Relaxed structures from a DFT study of the aqueous cleavage of the B-N bond of B(OH)2-NHSiH3 (a cluster model of SiBN) by water (helped by H3PO4); 3 further explicit waters

They can include metastable forms and fragments. Learned potentials proposed many of the starting structures.

The reactants' complex (1 B, 17 H, 1 N, 10 O, 1 P and 1 Si atoms, singlet), relaxed in B3LYP-D4 in a continuum of water:
31
pbc="F F F"
O 1.011 1.566 1.77
B 1.052 2.246 0.568
O 1.952 3.282 0.428
N 0.204 1.93 -0.536
Si 0.17 2.699 -2.09
O -0.533 -1.155 -2.375
O 1.342 -2.215 2.045
P 0.218 -1.94 1.002
O 0.976 -1.456 -0.288
O -0.574 -0.695 1.581
O -0.656 -3.122 0.781
O 2.971 -0.264 2.47
O -2.562 -2.449 -1.075
O -2.769 -0.139 0.362
H 0.365 0.826 1.774
H 2.476 3.44 1.227
H -0.189 -1.622 -3.151
H -1.004 2.171 -2.824
H 1.396 2.427 -2.886
H 0.046 4.172 -1.949
H -2.689 0.63 -0.224
H -1.336 -1.659 -2.097
H 2.404 0.52 2.279
H 0.405 -1.328 -1.123
H -0.408 1.124 -0.415
H 2.003 -1.452 2.232
H 3.22 -0.181 3.404
H -1.967 -2.875 -0.409
H -3.217 -3.112 -1.337
H -2.863 -0.919 -0.236
H -1.444 -0.449 1.093

The products' complex (1 B, 17 H, 1 N, 10 O, 1 P and 1 Si atoms, singlet), relaxed in B3LYP-D4 in a continuum of water:
31
pbc="F F F"
O -0.707 -1.396 2.761
B -0.451 -0.223 3.393
O 0.114 0.836 2.704
N -2.659 -0.367 -0.482
Si -3.089 1.024 0.615
O 2.998 0.607 -3.215
O 0.9 0.826 0.134
P 0.906 -0.652 -0.477
O 2.268 -1.323 -0.012
O -0.205 -1.462 0.153
O 0.859 -0.487 -1.974
O -0.74 -0.046 4.724
O 4.421 -0.223 -1.049
O -1.528 0.455 -2.91
H -0.479 -1.409 1.791
H 0.252 1.632 3.239
H -3.408 -1.066 -0.567
H -4.372 1.554 0.116
H -1.986 1.99 0.477
H -3.199 0.468 1.975
H 3.182 0.095 -4.017
H 2.176 0.205 -2.83
H 0.645 0.857 1.095
H -2.414 -0.047 -1.456
H -1.787 -0.874 -0.164
H -1.131 -0.831 5.135
H 4.023 0.142 -1.882
H 4.718 0.55 -0.545
H 3.105 -0.892 -0.379
H -0.635 0.108 -2.652
H -1.778 -0.048 -3.7

An intermediate (1 B, 17 H, 1 N, 10 O, 1 P and 1 Si atoms, singlet), relaxed in B3LYP-D4 in a continuum of water:
31
pbc="F F F"
O 1.755 1.034 1.534
B 1.295 0.938 0.141
O 1.799 1.964 -0.738
N -0.328 1.161 0.126
Si -0.917 2.856 0.291
O 1.116 -0.987 -2.979
O 0.859 -0.725 3.223
P 0.044 -1.866 2.508
O 0.867 -2.353 1.26
O -1.225 -1.11 1.94
O -0.257 -2.98 3.433
O -1.399 -0.324 -2.127
O 1.584 -0.432 -0.267
O -2.281 -2.054 -0.208
H 1.79 1.945 1.859
H 2.765 1.933 -0.79
H -0.709 0.746 -0.749
H -2.337 2.792 0.7
H -0.779 3.511 -1.022
H -0.103 3.516 1.331
H -3.251 -2.053 -0.203
H 1.558 -0.414 -3.626
H 1.207 0.005 2.6
H 1.309 -1.894 -3.267
H -0.715 0.562 0.871
H 1.153 -1.604 0.609
H -0.557 -0.59 -2.565
H -1.986 -0.013 -2.832
H 1.432 -0.595 -1.222
H -2.017 -1.449 -0.947
H -1.671 -1.521 1.116

An intermediate (1 B, 17 H, 1 N, 10 O, 1 P and 1 Si atoms, singlet), relaxed in B3LYP-D4 in a continuum of water:
31
pbc="F F F"
O 1.889 0.536 -1.36
B 1.104 -0.487 -0.712
O 1.109 -1.726 -1.425
N 1.72 -0.723 0.795
Si 2.079 0.783 1.732
O 0.639 2.396 -2.895
O -1.616 -2.02 -0.138
P -1.653 -0.559 -0.438
O -2.465 0.289 0.613
O -2.372 -0.29 -1.798
O -0.243 0.101 -0.479
O -1.425 0.044 2.998
O -0.284 -2.307 2.218
O -2.02 1.997 -2.874
H 1.106 1.698 -2.368
H 0.472 -2.357 -1.054
H 2.582 -1.272 0.682
H 0.996 1.75 1.486
H 3.387 1.283 1.268
H 2.14 0.404 3.16
H 1.008 2.33 -3.789
H -1.037 2.168 -2.882
H -0.817 -2.398 1.389
H 1.081 -1.344 1.331
H -2.105 0.23 1.561
H -2.083 -0.047 3.704
H -0.259 -3.181 2.634
H 2.726 0.195 -1.706
H -1.016 -0.851 2.899
H -2.243 0.646 -2.21
H -2.403 2.711 -2.342

An intermediate (1 B, 17 H, 1 N, 10 O, 1 P and 1 Si atoms, singlet), relaxed in B3LYP-D4 in a continuum of water:
31
pbc="F F F"
O 1.278 0.819 1.982
B 1.28 0.798 0.537
O 2.188 1.673 -0.13
N -0.254 1.103 0.124
Si -1.017 2.54 0.919
O 0.731 -1.071 -2.37
O -0.41 -0.939 3.165
P -0.662 -2.124 2.122
O 0.645 -2.451 1.412
O -1.621 -1.406 1.048
O -1.353 -3.239 2.828
O -0.317 1.391 -2.804
O 1.607 -0.601 0.045
O -1.525 -2.358 -1.399
H 2.173 0.789 2.35
H 2.165 2.575 0.219
H -0.298 1.206 -0.908
H -2.177 2.923 0.087
H -0.003 3.613 0.946
H -1.437 2.131 2.27
H -0.703 -1.988 -1.8
H 1.305 -1.422 -3.068
H -1.174 1.452 -3.256
H 0.395 -0.196 -2.689
H -0.821 0.265 0.349
H 0.218 -0.247 2.81
H 0.229 2.092 -3.193
H 1.21 -1.393 0.631
H 1.367 -0.787 -0.917
H -1.42 -3.321 -1.442
H -1.601 -1.83 0.132

A reactant or product on its own (11 H, 8 O and 1 P atoms, singlet), relaxed in B3LYP-D4 in a continuum of water:
20
pbc="F F F"
O -0.184 -3.356 0.44
O -0.254 3.376 -1.686
O 1.9 2.203 -0.515
O 0.092 -1.444 2.438
O -1.391 0.873 -1.689
P -0.725 -0.119 -0.809
O 0.846 -0.132 -0.88
O -1.138 -1.583 -1.181
O -1.121 0.158 0.695
H -0.057 -2.805 1.247
H -0.78 -2.32 -0.569
H -0.75 2.521 -1.704
H -0.765 3.954 -1.1
H 1.189 2.757 -0.933
H 2.693 2.348 -1.056
H 0.998 -1.185 2.671
H -0.367 -1.564 3.286
H 1.303 0.769 -0.723
H -0.828 -4.036 0.689
H -0.659 -0.413 1.379
